Relaxed point defects in HfN4C2 (Pbcn)

Each is one defect in a periodic cell, named by the atoms that it adds and removes. Nearby atoms may have rearranged, and its site needn't be the most stable one. Unless it was free, the lattice is the bulk crystal's, which may come from another functional.

One interstitial He atom (C8HeHf4N16), relaxed in r2SCAN with the lattice free:
29
Lattice="-0.0019 -0.0003 -5.9786 -0.0014 -8.4083 -5.9791 -9.1069 0.0002 -5.9816" pbc="T T T"
Hf -9.053 -7.565 -16.418
N -7.948 -7.85 -14.557
C -6.914 -7.231 -14.248
N -5.922 -6.633 -13.972
He -9.028 -5.09 -13.443
N -5.603 -4.906 -11.566
N -7.947 -0.7 -11.567
C -6.633 -5.529 -11.252
C -6.914 -1.322 -11.259
N -7.622 -6.129 -10.97
N -5.922 -1.921 -10.985
Hf -4.499 -3.359 -10.438
N -1.376 -6.13 -9.905
C -2.365 -5.529 -9.625
N -3.394 -4.904 -9.31
N -5.604 -3.648 -8.578
C -6.634 -3.022 -8.27
N -7.624 -2.418 -7.997
Hf -4.498 -5.194 -7.449
Hf -9.051 -0.986 -7.449
N -3.073 -6.63 -6.905
N -1.37 -2.422 -6.9
C -2.082 -7.23 -6.629
C -2.361 -3.023 -6.627
N -1.049 -7.85 -6.319
N -3.392 -3.647 -6.321
N -3.074 -1.92 -3.914
C -2.083 -1.322 -3.637
N -1.05 -0.7 -3.328
